Relaxed surfaces of SrSnO3 (Pm-3m)

Miller indices refer to the conventional cell with roughly a = 4.1 Å. A slab's termination, or an adsorbate's site, needn't be the most stable one. Unless it was free, the lattice is the bulk crystal's, which may come from another functional.

A (100) slab (12 O, 4 Sn and 4 Sr atoms), relaxed in r2SCAN with the first 4 atoms held:
20
Lattice="4.0599 0 0 0 8.1198 0 0 0 23.5198" pbc="T T F"
Sr 0 0 11.76
O 2.03 2.03 11.76
Sr 0 4.06 11.76
O 2.03 6.09 11.76
O 2.03 6.433 7.713
Sr 0 7.731 7.955
O 0 1.897 9.295
O 2.03 0.077 9.729
Sn 2.03 5.999 9.65
Sn 2.03 2.061 9.775
O 2.03 4.014 9.949
O 0 6.2 9.928
O 0 2.14 13.592
O 2.03 8.074 13.57
Sn 2.03 6.121 13.745
O 2.03 4.137 13.79
Sn 2.03 1.939 13.869
O 0 5.957 14.225
Sr 0 3.672 15.565
O 2.03 2.373 15.807

A (100) slab with H added as an adsorbate (1 H, 24 O, 8 Sn and 8 Sr atoms), relaxed in r2SCAN with the first 24 atoms held:
41
Lattice="8.1198 0 0 0 8.1198 0 0 0 23.5198" pbc="T T F"
O 2.03 6.433 6.463
O 6.09 6.433 6.463
Sr 0 7.731 6.705
Sr 4.06 7.731 6.705
O 0 1.897 8.045
O 4.06 1.897 8.045
Sn 2.03 5.999 8.4
Sn 6.09 5.999 8.4
O 2.03 0.077 8.479
O 6.09 0.077 8.479
Sn 2.03 2.061 8.525
Sn 6.09 2.061 8.525
O 2.03 4.014 8.699
O 6.09 4.014 8.699
O 0 6.2 8.678
O 4.06 6.2 8.678
Sr 0 0 10.51
Sr 4.06 0 10.51
O 2.03 2.03 10.51
O 6.09 2.03 10.51
Sr 0 4.06 10.51
Sr 4.06 4.06 10.51
O 2.03 6.09 10.51
O 6.09 6.09 10.51
O 6.091 8.112 12.284
O 0.019 2.152 12.416
O 4.041 2.153 12.414
O 2.032 8.112 12.37
Sn 2.03 1.96 12.549
O 6.09 4.086 12.487
Sn 2.029 6.12 12.531
Sn 6.09 6.136 12.515
Sn 6.09 1.946 12.624
O 2.029 4.044 12.715
O 0.006 5.956 12.969
O 4.053 5.956 12.967
Sr 4.136 3.781 14.26
Sr 8.042 3.779 14.261
O 6.087 2.419 14.582
O 2.031 2.273 14.694
H 2.033 1.424 15.146

A (100) slab (24 O, 8 Sn and 8 Sr atoms), relaxed in r2SCAN with the first 24 atoms held:
40
Lattice="8.1198 0 0 0 8.1198 0 0 0 23.5198" pbc="T T F"
O 2.03 6.433 6.463
O 6.09 6.433 6.463
Sr 0 7.731 6.705
Sr 4.06 7.731 6.705
O 0 1.897 8.045
O 4.06 1.897 8.045
Sn 2.03 5.999 8.4
Sn 6.09 5.999 8.4
O 2.03 0.077 8.479
O 6.09 0.077 8.479
Sn 2.03 2.061 8.525
Sn 6.09 2.061 8.525
O 2.03 4.014 8.699
O 6.09 4.014 8.699
O 0 6.2 8.678
O 4.06 6.2 8.678
Sr 0 0 10.51
Sr 4.06 0 10.51
O 2.03 2.03 10.51
O 6.09 2.03 10.51
Sr 0 4.06 10.51
Sr 4.06 4.06 10.51
O 2.03 6.09 10.51
O 6.09 6.09 10.51
O 0 2.139 12.343
O 4.057 2.136 12.344
O 2.025 8.072 12.321
O 6.089 8.074 12.318
O 2.031 4.138 12.546
O 6.085 4.133 12.523
Sn 2.03 6.12 12.495
Sn 6.089 6.118 12.494
Sn 2.029 1.936 12.62
Sn 6.088 1.94 12.618
O 4.061 5.957 12.978
O 8.118 5.952 12.978
Sr 0.001 3.672 14.314
Sr 4.059 3.671 14.315
O 2.03 2.372 14.558
O 6.089 2.38 14.555

A (100) slab (24 O, 8 Sn and 8 Sr atoms), relaxed in HSE06+D4 with the first 24 atoms held:
40
Lattice="8.1198 0 0 0 8.1198 0 0 0 23.5198" pbc="T T F"
O 2.03 6.433 6.463
O 6.09 6.433 6.463
Sr 0 7.731 6.705
Sr 4.06 7.731 6.705
O 0 1.897 8.045
O 4.06 1.897 8.045
Sn 2.03 5.999 8.4
Sn 6.09 5.999 8.4
O 2.03 0.077 8.479
O 6.09 0.077 8.479
Sn 2.03 2.061 8.525
Sn 6.09 2.061 8.525
O 2.03 4.014 8.699
O 6.09 4.014 8.699
O 0 6.2 8.678
O 4.06 6.2 8.678
Sr 0 0 10.51
Sr 4.06 0 10.51
O 2.03 2.03 10.51
O 6.09 2.03 10.51
Sr 0 4.06 10.51
Sr 4.06 4.06 10.51
O 2.03 6.09 10.51
O 6.09 6.09 10.51
O 0 2.135 12.324
O 4.06 2.135 12.324
O 2.03 8.07 12.313
O 6.09 8.07 12.313
O 2.03 4.144 12.521
O 6.09 4.144 12.521
Sn 2.03 6.121 12.478
Sn 6.09 6.121 12.478
Sn 2.03 1.933 12.598
Sn 6.09 1.933 12.598
O 0 5.961 12.959
O 4.06 5.961 12.959
Sr 0 3.661 14.276
Sr 4.06 3.661 14.276
O 2.03 2.378 14.522
O 6.09 2.378 14.522

A (100) slab with H added as an adsorbate (1 H, 24 O, 8 Sn and 8 Sr atoms), relaxed in HSE06+D4 with the first 24 atoms held:
41
Lattice="8.1198 0 0 0 8.1198 0 0 0 23.5198" pbc="T T F"
O 2.03 6.433 6.463
O 6.09 6.433 6.463
Sr 0 7.731 6.705
Sr 4.06 7.731 6.705
O 0 1.897 8.045
O 4.06 1.897 8.045
Sn 2.03 5.999 8.4
Sn 6.09 5.999 8.4
O 2.03 0.077 8.479
O 6.09 0.077 8.479
Sn 2.03 2.061 8.525
Sn 6.09 2.061 8.525
O 2.03 4.014 8.699
O 6.09 4.014 8.699
O 0 6.2 8.678
O 4.06 6.2 8.678
Sr 0 0 10.51
Sr 4.06 0 10.51
O 2.03 2.03 10.51
O 6.09 2.03 10.51
Sr 0 4.06 10.51
Sr 4.06 4.06 10.51
O 2.03 6.09 10.51
O 6.09 6.09 10.51
O 6.089 8.112 12.278
O 0.02 2.152 12.395
O 4.04 2.153 12.395
O 2.03 8.112 12.361
Sn 2.03 1.959 12.533
O 6.09 4.091 12.475
Sn 2.029 6.122 12.517
Sn 6.089 6.138 12.499
Sn 6.09 1.944 12.603
O 2.029 4.045 12.697
O 0.005 5.962 12.958
O 4.053 5.961 12.958
Sr 4.141 3.772 14.228
Sr 8.038 3.772 14.228
O 6.089 2.418 14.547
O 2.03 2.262 14.66
H 2.03 1.418 15.116

A (100) slab with H added as an adsorbate (1 H, 24 O, 8 Sn and 8 Sr atoms, net moment 1 μB), relaxed in HSE06+D4 with the first 24 atoms held:
41
Lattice="8.1198 0 0 0 8.1198 0 0 0 23.5198" pbc="T T F"
O 2.03 6.433 6.463
O 6.09 6.433 6.463
Sr 0 7.731 6.705
Sr 4.06 7.731 6.705
O 0 1.897 8.045
O 4.06 1.897 8.045
Sn 2.03 5.999 8.4
Sn 6.09 5.999 8.4
O 2.03 0.077 8.479
O 6.09 0.077 8.479
Sn 2.03 2.061 8.525
Sn 6.09 2.061 8.525
O 2.03 4.014 8.699
O 6.09 4.014 8.699
O 0 6.2 8.678
O 4.06 6.2 8.678
Sr 0 0 10.51
Sr 4.06 0 10.51
O 2.03 2.03 10.51
O 6.09 2.03 10.51
Sr 0 4.06 10.51
Sr 4.06 4.06 10.51
O 2.03 6.09 10.51
O 6.09 6.09 10.51
O 6.091 8.116 12.234
O 0.031 2.149 12.391
O 4.031 2.148 12.39
O 6.091 4.072 12.411
O 2.032 8.1 12.412
Sn 2.031 1.959 12.544
Sn 2.029 6.111 12.469
Sn 6.091 1.941 12.59
Sn 6.089 6.141 12.551
O 2.031 4.056 12.727
O 0.073 5.932 12.845
O 3.985 5.932 12.843
Sr 4.166 3.799 14.203
Sr 8.015 3.8 14.203
O 6.089 2.423 14.525
O 2.031 2.283 14.66
H 2.036 1.444 15.125
